Relaxed surfaces of Yb2Au3Sn2 (R-3m)

Miller indices refer to the conventional cell with roughly a = 4.8 Å, c = 46.9 Å. A slab's termination, or an adsorbate's site, needn't be the most stable one. Unless it was free, the lattice is the bulk crystal's, which may come from another functional.

A (1 0 -1 10) slab (24 Au, 16 Sn and 16 Yb atoms), relaxed in r2SCAN+rVV10:
56
Lattice="4.7604 0 0 0 20.781 0 0 0 27.1996" pbc="T T F"
Sn 2.38 5.891 7.767
Au 0 4.778 7.971
Au 2.38 3.122 8.24
Sn 2.38 14.861 8.289
Yb 0 12.736 8.354
Yb 0 7.91 8.564
Sn 2.38 10.214 8.629
Yb 2.38 18.034 9.204
Au 0 15.827 9.326
Sn 2.38 0.524 9.369
Au 0 20.009 9.542
Yb 0 2.503 9.742
Au 2.38 12.681 10.135
Au 2.38 7.384 10.222
Au 0 10.337 10.191
Au 0 5.531 10.748
Sn 0 17.662 11.357
Yb 2.38 15.363 11.578
Au 2.38 2.08 11.81
Sn 0 12.913 11.812
Yb 2.38 10.214 11.962
Sn 0 8.023 12.126
Yb 0 0.065 12.323
Au 2.38 18.549 12.372
Yb 2.38 5.436 12.49
Sn 0 3.307 12.686
Au 0 15.494 13.337
Au 2.38 12.768 13.467
Au 0 10.739 13.733
Au 2.38 8.013 13.862
Sn 2.38 20.2 14.513
Yb 0 18.072 14.709
Au 0 4.958 14.828
Yb 2.38 2.661 14.876
Sn 2.38 15.484 15.074
Yb 0 13.294 15.237
Au 0 0.646 15.389
Sn 2.38 10.594 15.387
Yb 0 8.144 15.621
Sn 2.38 5.845 15.843
Au 2.38 17.977 16.451
Au 2.38 13.17 17.009
Au 0 16.124 16.977
Au 0 10.826 17.065
Yb 2.38 0.223 17.457
Au 2.38 3.498 17.657
Sn 0 2.203 17.83
Au 2.38 7.68 17.874
Yb 0 5.473 17.996
Sn 0 13.293 18.57
Yb 2.38 15.597 18.636
Yb 2.38 10.772 18.846
Sn 0 8.646 18.911
Au 0 20.385 18.959
Au 2.38 18.729 19.228
Sn 0 17.616 19.432

A (1 0 -1 10) slab (36 Au, 24 Sn and 24 Yb atoms), relaxed in r2SCAN+rVV10:
84
Lattice="4.7604 0 0 0 20.781 0 0 0 33.3847" pbc="T T F"
Sn 2.38 5.892 7.854
Au 0 4.783 8.07
Yb 0 12.84 8.189
Sn 2.38 14.935 8.187
Au 2.38 3.133 8.356
Sn 2.38 10.219 8.472
Yb 0 7.89 8.67
Au 0 15.887 9.241
Yb 2.38 18.095 9.182
Sn 2.38 0.578 9.504
Au 0 20.053 9.534
Yb 0 2.557 9.901
Au 0 10.483 9.999
Au 2.38 12.685 9.976
Au 2.38 7.321 10.337
Au 0 5.471 10.877
Sn 0 17.666 11.322
Yb 2.38 15.347 11.458
Sn 0 12.875 11.689
Yb 2.38 10.17 11.794
Au 2.38 2.046 12.017
Sn 0 8.023 12.129
Yb 0 0.037 12.324
Au 2.38 18.554 12.378
Yb 2.38 5.376 12.612
Sn 0 3.267 12.886
Au 0 15.428 13.2
Au 2.38 12.731 13.293
Au 0 10.574 13.553
Au 2.38 8.007 13.88
Sn 2.38 20.265 14.511
Yb 0 18.041 14.604
Sn 2.38 15.532 14.887
Au 0 4.826 15.114
Yb 0 13.143 15.06
Yb 2.38 2.691 15.171
Sn 2.38 10.636 15.302
Au 0 0.534 15.394
Yb 0 8.159 15.647
Sn 2.38 5.939 15.866
Au 2.38 18.114 16.385
Au 0 15.72 16.621
Au 2.38 13.239 16.764
Au 0 10.846 17
Sn 0 2.24 17.518
Yb 2.38 0.019 17.738
Au 2.38 7.644 17.991
Sn 0 18.323 18.083
Yb 0 5.488 18.214
Au 2.38 3.352 18.27
Yb 2.38 15.817 18.324
Sn 0 13.427 18.498
Yb 2.38 10.918 18.781
Sn 0 8.694 18.873
Au 0 0.172 19.505
Au 2.38 18.385 19.831
Au 0 16.229 20.092
Au 2.38 13.531 20.184
Sn 2.38 4.912 20.499
Yb 0 2.803 20.772
Au 0 10.405 21.007
Yb 2.38 8.142 21.061
Sn 2.38 0.156 21.256
Au 0 6.133 21.368
Yb 0 18.789 21.59
Sn 2.38 16.085 21.695
Yb 0 13.613 21.926
Sn 2.38 11.293 22.062
Au 2.38 2.707 22.508
Au 0 0.858 23.048
Au 0 16.275 23.408
Au 2.38 18.477 23.386
Yb 2.38 5.621 23.483
Sn 0 7.6 23.881
Au 2.38 8.906 23.85
Au 2.38 13.072 24.144
Yb 0 10.865 24.203
Yb 2.38 0.288 24.715
Sn 0 18.741 24.913
Au 0 5.045 25.029
Sn 0 14.024 25.197
Yb 2.38 16.12 25.196
Au 2.38 3.396 25.314
Sn 0 2.287 25.531

A (0 1 -1 14) slab (24 Au, 16 Sn and 16 Yb atoms), relaxed in r2SCAN+rVV10:
56
Lattice="4.7604 0 0 0 24.7617 0 0 0 24.2151" pbc="T T F"
Sn 2.38 8.56 7.778
Sn 2.38 15.377 7.781
Yb 2.38 5.167 8.041
Au 0 10.097 8.112
Yb 2.38 12.008 8.059
Sn 2.38 1.778 8.21
Au 0 7.066 8.21
Yb 0 17.457 8.194
Yb 2.38 22.929 8.309
Au 0 0.109 8.445
Au 0 3.371 8.472
Au 0 21.022 8.622
Au 0 14.277 8.681
Sn 2.38 19.667 8.765
Sn 0 11.996 10.212
Au 2.38 17.266 10.187
Au 2.38 7.136 10.347
Au 2.38 0.087 10.514
Sn 0 5.323 10.536
Au 2.38 3.556 10.714
Yb 0 8.772 10.755
Yb 2.38 14.208 10.83
Sn 0 23.09 10.794
Yb 0 1.758 11.035
Au 2.38 21.399 11.074
Au 2.38 11.123 11.298
Sn 0 16.498 11.347
Yb 0 19.632 11.282
Yb 2.38 5.743 12.934
Sn 2.38 8.877 12.868
Au 0 14.252 12.917
Au 0 3.976 13.141
Yb 2.38 23.617 13.18
Sn 2.38 2.285 13.422
Yb 0 11.167 13.385
Yb 2.38 16.603 13.461
Au 0 21.819 13.501
Au 0 0.526 13.701
Sn 2.38 20.052 13.679
Au 0 18.239 13.869
Au 0 8.109 14.028
Sn 2.38 13.379 14.003
Sn 0 5.708 15.451
Au 2.38 11.098 15.534
Au 2.38 4.353 15.593
Au 2.38 22.004 15.743
Au 2.38 0.504 15.77
Yb 0 2.446 15.906
Yb 2.38 7.918 16.021
Au 2.38 18.309 16.005
Sn 0 23.597 16.005
Au 2.38 15.278 16.103
Yb 0 13.367 16.156
Yb 0 20.208 16.174
Sn 0 9.998 16.434
Sn 0 16.815 16.437

A (11-20) slab (30 Au, 20 Sn and 20 Yb atoms), relaxed in r2SCAN+rVV10:
70
Lattice="8.2452 0 0 2.7484 15.5887 0 0 0 24.7608" pbc="T T F"
Sn 5.652 1.873 7.377
Au 8.351 6.87 7.374
Yb 5.497 7.794 7.417
Au 2.642 8.719 7.374
Sn 5.342 13.715 7.377
Au 5.432 4.736 7.543
Sn 2.794 5.833 7.453
Sn 8.2 9.755 7.453
Au 5.562 10.852 7.543
Yb 8.244 3.811 7.686
Yb 2.75 11.778 7.686
Yb 0 0 7.913
Au 3.007 1.564 7.954
Au 7.986 14.025 7.954
Yb 4.207 3.609 9.913
Au 4.137 6.688 9.898
Yb 1.374 7.794 9.88
Au 6.857 8.9 9.898
Yb 6.787 11.979 9.913
Au 6.787 1.756 9.971
Sn 1.313 1.993 10.045
Au 1.494 4.821 9.99
Sn 6.889 5.886 9.956
Sn 4.104 9.703 9.956
Au 9.499 10.768 9.99
Sn 9.68 13.595 10.045
Au 4.207 13.833 9.971
Yb 4.123 0 10.151
Yb 0 0 12.38
Au 2.766 1.763 12.38
Sn 5.524 1.984 12.38
Yb 8.237 3.76 12.38
Au 5.464 4.819 12.38
Sn 2.78 5.834 12.38
Au 8.272 6.824 12.38
Yb 5.497 7.794 12.38
Au 2.722 8.764 12.38
Sn 8.213 9.755 12.38
Au 5.53 10.769 12.38
Yb 2.756 11.829 12.38
Sn 5.47 13.604 12.38
Au 8.228 13.825 12.38
Yb 4.123 0 14.609
Sn 1.313 1.993 14.716
Sn 9.68 13.595 14.716
Au 6.787 1.756 14.789
Yb 4.207 3.609 14.848
Au 1.494 4.821 14.77
Sn 6.889 5.886 14.805
Sn 4.104 9.703 14.805
Au 9.499 10.768 14.77
Yb 6.787 11.979 14.848
Au 4.207 13.833 14.789
Au 4.137 6.688 14.863
Yb 1.374 7.794 14.881
Au 6.857 8.9 14.863
Yb 0 0 16.848
Au 3.007 1.564 16.806
Au 7.986 14.025 16.806
Yb 8.244 3.811 17.075
Yb 2.75 11.778 17.075
Au 5.432 4.736 17.217
Au 5.562 10.852 17.217
Sn 2.794 5.833 17.308
Yb 5.497 7.794 17.344
Sn 8.2 9.755 17.308
Sn 5.652 1.873 17.384
Au 8.351 6.87 17.387
Au 2.642 8.719 17.387
Sn 5.342 13.715 17.384

A (12-38) slab (42 Au, 28 Sn and 28 Yb atoms), relaxed in r2SCAN+rVV10:
98
Lattice="12.5948 0 0 3.5985 16.1329 0 0 0 26.3029" pbc="T T F"
Au 7.869 2.198 7.315
Sn 5.465 3.58 7.568
Au 4.626 11.627 7.881
Yb 10.484 1.394 8.424
Au 5.938 6.237 8.386
Au 11.504 4.495 8.586
Yb 8.495 4.754 8.592
Sn 12.542 12.408 8.696
Sn 7.297 15.435 8.705
Yb 9.59 13.336 8.929
Au 3.721 1.995 9.111
Sn 1.045 2.876 9.17
Yb 5.352 9.189 9.21
Au 8.092 7.973 9.316
Sn 10.739 7.058 9.409
Yb 6.556 0.843 9.534
Au 14.998 11.794 9.51
Yb 3.524 5.029 9.677
Au 13.485 6.319 9.849
Au 12.662 14.986 9.809
Sn 8.121 10.747 9.871
Sn 15.415 14.827 9.989
Yb 13.246 9.294 10.277
Yb 5.57 12.901 10.268
Au 6.163 3.753 10.376
Au 10.822 11.259 10.698
Au 3.213 7.779 10.771
Au 11.836 1.451 10.955
Sn 9.046 2.664 11.008
Yb 1.914 0.322 11.159
Sn 6.249 6.612 11.169
Au 8.079 14.57 11.256
Au 9.017 5.684 11.392
Yb 11.707 4.426 11.512
Sn 3.558 10.433 11.568
Sn 10.781 14.527 11.74
Au 1.938 3.49 11.805
Yb 13.509 12.546 11.94
Au 6.342 10.496 12.048
Sn 4.461 2.147 12.077
Yb 9.026 8.646 12.052
Au 11.704 7.397 12.181
Au 7.111 1.128 12.456
Au 4.374 5.006 12.598
Sn 1.697 6.22 12.649
Au 3.549 14.142 12.591
Yb 13.533 16.123 12.723
Sn 11.736 10.087 13.037
Yb 7.197 4.053 13.151
Yb 8.996 12.12 13.151
Sn 6.256 14.152 13.266
Yb 4.459 8.116 13.58
Sn 12.697 1.886 13.654
Au 10.02 3.1 13.705
Au 14.443 10.097 13.712
Au 7.283 6.978 13.846
Au 2.69 0.71 14.122
Sn 9.933 5.96 14.226
Au 11.651 13.744 14.255
Yb 8.967 15.593 14.251
Yb 4.484 11.693 14.363
Au 12.456 4.617 14.498
Sn 7.211 9.712 14.562
Sn 14.434 13.807 14.735
Yb 2.688 3.68 14.791
Au 5.377 2.422 14.911
Au 9.914 9.669 15.046
Sn 8.145 1.494 15.134
Yb 12.48 7.784 15.144
Sn 5.348 5.442 15.295
Au 2.558 6.655 15.348
Au 11.181 0.327 15.532
Au 7.171 12.98 15.605
Au 8.231 4.353 15.927
Yb 12.423 11.338 16.035
Yb 4.746 14.945 16.026
Sn 2.577 9.412 16.314
Sn 9.871 13.492 16.432
Au 0.909 1.787 16.454
Au 5.33 9.254 16.494
Yb 10.87 3.077 16.626
Yb 7.838 7.263 16.769
Au 2.995 12.445 16.793
Sn 3.655 1.049 16.894
Au 6.302 0.133 16.987
Sn 13.349 5.231 17.133
Yb 12.641 15.05 17.093
Au 10.674 6.111 17.192
Yb 8.402 10.903 17.374
Sn 10.696 8.804 17.598
Sn 5.451 11.832 17.606
Yb 5.899 3.352 17.711
Au 2.89 3.611 17.717
Au 8.456 1.87 17.917
Yb 3.91 6.712 17.879
Au 13.367 12.613 18.422
Sn 8.929 4.527 18.734
Au 6.525 5.908 18.988

A (01-12) slab (18 Au, 12 Sn and 12 Yb atoms), relaxed in r2SCAN+rVV10:
42
Lattice="4.7604 0 0 0 15.8291 0 0 0 26.7579" pbc="T T F"
Sn 4.611 4.724 7.603
Au 2.231 3.358 8.004
Au 2.234 13.781 8.136
Au 4.61 7.63 8.216
Sn 2.233 0.645 8.33
Yb 4.618 10.633 8.647
Yb 2.23 6.19 9.064
Au 2.237 9.169 9.523
Yb 4.615 14.52 9.709
Yb 4.613 2.267 9.854
Sn 2.237 12.043 10.188
Au 4.611 5.174 10.498
Sn 4.619 8.143 11.026
Au 2.235 0.284 11.12
Au 4.617 12.113 11.592
Sn 2.235 4.024 11.842
Au 2.238 6.929 11.997
Sn 4.615 0.037 12.55
Yb 2.238 9.988 12.575
Au 4.615 2.806 12.831
Yb 4.618 5.782 13.398
Yb 2.236 13.696 13.398
Au 4.618 8.758 13.968
Yb 2.236 1.576 14.224
Sn 4.617 11.527 14.249
Au 2.238 4.634 14.798
Sn 2.238 7.538 14.953
Au 4.618 15.282 15.208
Au 2.237 11.282 15.679
Sn 4.618 3.422 15.773
Au 4.62 6.39 16.298
Sn 2.237 15.349 16.611
Yb 4.616 9.298 16.943
Yb 4.615 12.874 17.09
Au 2.238 2.394 17.273
Yb 2.239 5.373 17.731
Yb 4.618 0.932 18.154
Sn 2.235 10.92 18.469
Au 4.62 3.935 18.583
Au 2.234 13.613 18.664
Au 2.239 8.206 18.791
Sn 4.619 6.84 19.192

A (11-26) slab (30 Au, 20 Sn and 20 Yb atoms), relaxed in r2SCAN+rVV10 with the first 26 atoms held:
70
Lattice="8.2452 0 0 2.7484 16.2993 0 0 0 26.7842" pbc="T T F"
Au 6.871 7.802 11.434
Au 2.748 0.155 11.587
Sn 5.497 0.406 11.664
Sn 4.123 8.663 11.697
Au 9.619 9.688 12.01
Yb 8.245 2.071 12.173
Yb 6.871 10.752 12.335
Au 5.497 3.135 12.498
Sn 2.748 4.16 12.811
Sn 9.619 12.417 12.843
Au 4.123 12.669 12.92
Au 8.245 5.022 13.074
Yb 5.497 6.064 13.392
Yb 6.871 14.214 13.392
Au 2.748 7.107 13.71
Au 9.619 15.759 13.864
Sn 4.123 16.011 13.941
Sn 8.245 7.968 13.973
Au 5.497 8.993 14.286
Yb 4.123 1.376 14.449
Yb 2.748 10.057 14.611
Au 1.374 2.44 14.774
Sn 6.871 3.465 15.087
Sn 5.497 11.722 15.12
Au 8.245 11.974 15.197
Au 4.123 4.327 15.35
Au 5.309 4.651 7.768
Yb 7.96 3.423 8.001
Sn 2.725 5.718 8.163
Sn 9.577 14.532 8.234
Au 8.318 6.488 8.419
Yb 5.508 7.425 8.698
Au 3.897 14.077 8.777
Yb 6.762 15.481 9.004
Au 2.776 8.577 9.107
Sn 1.464 1.073 9.251
Sn 8.191 9.284 9.283
Au 6.943 0.853 9.407
Yb 4.322 2.782 9.776
Au 5.417 10.241 9.768
Yb 2.618 11.503 9.928
Au 1.605 3.86 10.184
Sn 5.631 12.913 10.493
Sn 6.856 4.909 10.596
Au 8.4 13.464 10.598
Au 4.113 5.744 10.763
Yb 1.368 6.775 11.055
Yb 2.815 14.905 11.274
Yb 2.682 13.522 15.51
Yb 1.381 5.353 15.729
Au 6.881 6.384 16.021
Sn 4.138 7.219 16.188
Au 5.342 14.964 16.186
Sn 8.111 15.515 16.291
Au 9.389 8.269 16.6
Yb 0.131 0.625 16.857
Au 5.577 1.888 17.016
Yb 6.671 9.346 17.008
Au 4.051 11.276 17.377
Sn 2.802 2.844 17.501
Sn 9.53 11.056 17.533
Au 8.218 3.551 17.677
Yb 6.98 12.947 17.78
Au 9.845 14.351 18.007
Yb 5.485 4.703 18.086
Au 2.676 5.64 18.365
Sn 4.166 13.896 18.55
Sn 8.269 6.41 18.621
Yb 3.034 8.706 18.783
Au 5.684 7.477 19.016

A (0 1 -1 11) slab (24 Au, 16 Sn and 16 Yb atoms), relaxed in r2SCAN+rVV10 with the first 21 atoms held:
56
Lattice="4.7604 0 0 2.3802 21.7142 0 0 0 26.719" pbc="T T F"
Sn 2.38 12.424 11.151
Yb 4.76 14.729 11.472
Sn 2.38 17.034 11.793
Yb 2.38 9.261 11.912
Au 4.76 7.505 12.124
Au 4.76 11.656 12.321
Sn 2.38 5.779 12.364
Au 4.76 4.176 12.724
Yb 2.38 2.437 12.952
Au 4.76 0.698 13.18
Sn 4.76 20.809 13.539
Au 2.38 14.932 13.583
Au 2.38 19.083 13.78
Yb 4.76 17.328 13.992
Sn 4.76 9.554 14.11
Yb 2.38 11.859 14.432
Sn 4.76 14.164 14.753
Yb 4.76 6.391 14.872
Au 2.38 4.635 15.084
Sn 4.76 2.909 15.324
Au 2.38 8.786 15.28
Sn 2.38 4.802 7.639
Au 4.76 3.341 7.921
Yb 2.38 1.485 8.105
Sn 4.76 15.499 8.317
Au 2.38 21.237 8.293
Yb 2.381 17.608 8.49
Au 2.38 7.299 8.785
Sn 4.76 19.958 8.772
Yb 4.76 12.19 9.017
Au 2.379 10.258 9.229
Au 2.381 14.497 9.342
Sn 4.76 8.749 9.39
Yb 4.76 5.592 9.863
Au 2.38 3.759 10.316
Sn 4.761 1.996 10.504
Au 4.76 17.68 10.474
Au 2.38 0.278 10.871
Yb 2.38 20.176 11.069
Au 2.38 1.289 15.696
Yb 2.381 21.25 15.973
Au 4.761 19.461 16.185
Sn 2.38 17.885 16.364
Au 4.76 12.008 16.505
Au 4.76 16.148 16.839
Yb 2.38 14.285 16.972
Sn 2.38 6.657 17.165
Yb 4.76 8.928 17.389
Sn 2.38 10.989 17.537
Au 4.761 5.439 17.685
Yb 2.38 3.448 17.864
Au 4.761 1.667 18.122
Sn 2.381 0.033 18.369
Au 2.381 20.175 18.698
Au 2.382 16.624 18.801
Yb 4.761 18.384 18.963

A (0001) slab (6 Au, 4 Sn and 4 Yb atoms), relaxed in r2SCAN+rVV10 with the first 4 atoms held:
14
Lattice="4.7604 0 0 -2.3802 4.1226 0 0 0 29.0876" pbc="T T F"
Au 0 2.748 12.885
Sn 0 0 13.785
Au 2.38 1.374 14.857
Yb 0 2.748 15.969
Yb 0 0 7.733
Au 2.38 1.374 8.523
Sn 0 2.748 9.69
Au 0 0 10.726
Yb 2.38 1.374 11.742
Sn 2.38 1.374 17.734
Au 0 0 18.069
Yb 0 2.748 19.613
Au 2.38 1.374 20.984
Sn 0 0 21.229

A (10-11) slab (36 Au, 24 Sn and 24 Yb atoms), relaxed in r2SCAN+rVV10:
84
Lattice="9.5208 0 0 -2.3802 15.6491 0 0 0 27.5601" pbc="T T F"
Yb 0.027 0.155 8.002
Au 6.759 8.827 8.191
Au 2.715 8.853 8.227
Yb 2.477 12.083 8.312
Yb 7.04 12.064 8.329
Sn 2.368 6.031 8.369
Sn 7.137 6.013 8.373
Yb -0.025 8.173 9.029
Sn 0.042 14.114 9.026
Sn 4.71 14.212 9.01
Au 4.748 4.776 9.109
Au 4.755 10.561 9.232
Au 2.329 1.401 9.327
Au 7.222 1.403 9.322
Au 0.009 11.037 9.316
Au -0.001 5.215 9.668
Yb 4.756 7.59 9.949
Sn 4.773 2.139 10.013
Sn 0.011 2.533 10.127
Au 7.137 14.121 10.581
Au 2.375 14.217 10.568
Sn 2.343 10.068 10.92
Sn 7.171 10.057 10.91
Au 7.514 7.138 11.024
Au 1.992 7.151 11.012
Yb 6.946 4.147 11.221
Yb 2.583 4.152 11.227
Yb 4.737 12.371 11.76
Yb 0.006 12.376 11.931
Yb 2.332 0.339 11.972
Yb 7.185 0.35 11.983
Au -0.004 9.002 12.082
Au 4.761 9.373 12.333
Sn 0.005 5.989 12.653
Au 4.759 2.277 12.813
Au 0.01 2.374 12.876
Sn 4.766 6.354 12.882
Sn 7.136 14.111 13.328
Sn 2.376 14.16 13.302
Au 2.386 11.4 13.532
Au 7.121 11.374 13.517
Yb 2.38 8.368 13.78
Yb 7.141 8.368 13.78
Au 2.374 5.335 14.028
Au 7.16 5.361 14.043
Sn 7.145 2.624 14.232
Sn 2.385 2.575 14.258
Sn -0.005 10.381 14.678
Au 4.75 14.361 14.685
Au 0.001 14.458 14.747
Sn 4.756 10.746 14.907
Au -0.001 7.362 15.227
Au 4.765 7.733 15.478
Yb -0.044 0.736 15.577
Yb 4.808 0.747 15.588
Yb 4.754 4.359 15.629
Yb 0.023 4.364 15.8
Yb 2.178 12.583 16.333
Yb 7.335 12.588 16.339
Au 2.769 9.584 16.548
Au 6.767 9.598 16.536
Sn 2.417 6.667 16.64
Sn 7.111 6.678 16.65
Au 2.385 2.519 16.992
Au 7.144 2.614 16.979
Sn 4.75 14.202 17.433
Sn -0.013 14.597 17.547
Yb 0.005 9.146 17.612
Au 4.761 11.52 17.892
Au 4.752 5.699 18.244
Au 2.431 15.334 18.233
Au 7.059 15.333 18.238
Au 0.006 6.174 18.328
Sn 0.051 2.524 18.55
Sn 4.719 2.621 18.534
Yb 4.785 8.563 18.531
Au 0.012 11.959 18.451
Yb 2.283 4.652 19.248
Yb 7.241 4.671 19.231
Sn 2.392 10.704 19.191
Sn 7.145 10.722 19.187
Au 2.045 7.882 19.333
Au 7.522 7.909 19.369
Yb 7.113 0.931 19.558

A (12-32) slab (42 Au, 28 Sn and 28 Yb atoms), relaxed in r2SCAN+rVV10 with the first 38 atoms held:
98
Lattice="12.5948 0 0 -5.3978 15.6232 0 0 0 26.4267" pbc="T T F"
Au 1.799 8.519 11.213
Sn 4.498 1.495 11.265
Yb 1.799 11.597 11.418
Au 4.498 4.342 11.455
Yb 4.498 7.397 11.659
Yb 1.799 15.209 11.659
Yb 7.197 3.197 11.899
Au 4.498 10.453 11.862
Au 7.197 6.275 12.104
Sn 4.498 13.3 12.052
Au 9.896 1.163 12.284
Sn 7.197 9.349 12.309
Sn 9.896 5.342 12.563
Au 7.197 13.528 12.588
Sn 0 1.391 12.82
Au -2.699 8.416 12.768
Au 0 4.238 13.01
Yb -2.699 11.494 12.973
Yb 0 7.294 13.213
Yb -2.699 15.105 13.213
Au 0 10.349 13.417
Yb 2.699 3.094 13.454
Sn 0 13.196 13.607
Au 2.699 6.172 13.659
Au 5.398 1.059 13.839
Sn 2.699 9.245 13.864
Sn 5.398 5.238 14.118
Au 2.699 13.424 14.142
Au 5.398 8.312 14.322
Sn 8.097 1.287 14.375
Yb 5.398 11.39 14.527
Au 8.097 4.134 14.564
Yb 8.097 7.19 14.768
Yb 5.398 15.002 14.768
Yb 10.796 2.99 15.009
Au 8.097 10.246 14.972
Au -1.799 6.068 15.214
Sn -4.498 13.093 15.161
Sn -1.651 5.745 7.878
Sn 1.188 2.032 7.984
Au -2.001 8.64 8.034
Au 11.155 1.579 8.135
Au 0.958 4.783 8.439
Yb 0.839 8.019 8.386
Au 1.654 11.132 8.494
Sn 0.815 13.821 8.649
Yb -1.379 11.53 8.719
Yb 3.815 3.522 8.764
Yb -2.009 15.412 8.84
Au 3.428 6.554 8.928
Sn 3.704 9.394 9.129
Au 6.234 1.042 9.271
Au 8.839 4.384 9.33
Sn 6.271 5.671 9.417
Sn 8.896 1.588 9.603
Au 6.407 8.58 9.632
Au 3.354 13.647 9.645
Yb 6.149 11.611 9.806
Yb 9.031 7.298 10.031
Au 8.828 10.344 10.106
Yb 6.394 15.34 10.225
Yb -1.002 3.399 10.329
Sn -3.696 13.201 10.352
Au -0.725 6.44 10.483
Au 1.748 1.529 10.707
Sn -0.912 9.348 10.866
Sn 1.847 5.424 11.037
Au -0.871 13.517 11.005
Au 0.871 1.07 15.422
Sn -1.847 9.163 15.39
Sn 0.912 5.239 15.561
Au -1.748 13.058 15.72
Au 0.725 8.147 15.944
Sn 3.696 1.386 16.074
Yb 1.002 11.188 16.098
Yb 0.803 14.87 16.202
Au 3.766 4.244 16.321
Yb 3.564 7.289 16.396
Yb 6.446 2.976 16.621
Au 9.241 0.94 16.782
Au 6.188 6.008 16.795
Sn 3.698 12.999 16.824
Sn 6.324 8.916 17.01
Au 3.756 10.204 17.097
Au 6.361 13.546 17.156
Sn 8.891 5.193 17.298
Au 9.167 8.033 17.498
Yb -3.388 14.799 17.587
Yb 1.379 3.057 17.708
Yb -3.815 11.065 17.663
Sn 11.78 0.766 17.778
Au 10.94 3.455 17.932
Yb -0.839 6.568 18.04
Au -0.958 9.804 17.988
Au 1.44 13.008 18.292
Au 2.001 5.947 18.392
Sn -1.188 12.555 18.443
Sn 1.651 8.843 18.549

A (11-23) slab (30 Au, 20 Sn and 20 Yb atoms), relaxed in r2SCAN+rVV10 with the first 26 atoms held:
70
Lattice="8.2452 0 0 -1.3742 15.7693 0 0 0 26.7418" pbc="T T F"
Au 4.123 5.55 11.268
Yb 1.374 6.627 11.433
Au 6.871 7.705 11.597
Sn 4.123 8.595 11.733
Au 1.374 9.655 11.895
Yb 6.871 10.754 12.063
Sn 1.374 12.475 12.326
Au 4.123 12.736 12.366
Yb 6.871 14.332 12.609
Au 2.748 0.16 12.853
Sn 5.497 0.42 12.893
Yb 0 2.141 13.156
Au 5.497 3.241 13.324
Sn 2.748 4.3 13.485
Au 0 5.191 13.621
Yb 5.497 6.268 13.786
Au 2.748 7.345 13.95
Sn 0 8.236 14.086
Au 5.497 9.295 14.248
Yb 2.748 10.395 14.416
Sn 5.497 12.116 14.679
Au 0 12.376 14.719
Yb 2.748 13.973 14.962
Sn 1.374 0.061 15.246
Au 5.497 15.57 15.206
Yb 4.123 1.782 15.509
Sn 1.301 13.814 7.51
Sn 5.628 1.015 7.878
Au 5.066 3.713 8.073
Au 3.888 13.474 8.069
Yb 6.767 14.961 8.197
Au 2.985 0.734 8.431
Yb -0.252 3.293 8.634
Au 0.48 6.501 8.564
Sn 2.798 5.093 8.721
Yb 5.739 6.666 8.906
Au 3.06 7.979 9.18
Sn -0.111 9.06 9.324
Yb 2.607 11.081 9.543
Au 5.395 9.764 9.565
Sn 5.606 12.539 9.925
Au 0.113 13.094 9.972
Yb 2.816 14.692 10.415
Au 6.799 0.707 10.477
Sn 1.326 0.891 10.557
Yb 4.276 2.554 10.656
Au 1.527 3.651 10.951
Sn 6.877 4.707 11.239
Au 1.422 2.916 15.659
Sn 6.836 3.964 15.728
Au 4.095 4.848 16.034
Yb 1.332 5.869 16.29
Sn 4.08 7.811 16.349
Au 6.852 6.895 16.375
Au 1.138 8.875 16.619
Yb 6.659 9.991 16.909
Au 4.061 11.927 17.011
Yb 6.948 13.632 17.148
Sn 1.273 11.749 17.154
Au 1.688 15.3 17.303
Yb 8.002 1.823 17.78
Sn 4.356 15.18 17.814
Sn 2.744 3.511 18.255
Au 5.007 1.993 18.354
Yb 5.768 4.987 18.571
Au 3.087 6.395 18.769
Au 5.452 7.978 18.846
Yb 2.936 9.569 18.78
Au 0.505 4.92 18.954
Sn -0.057 7.612 18.974
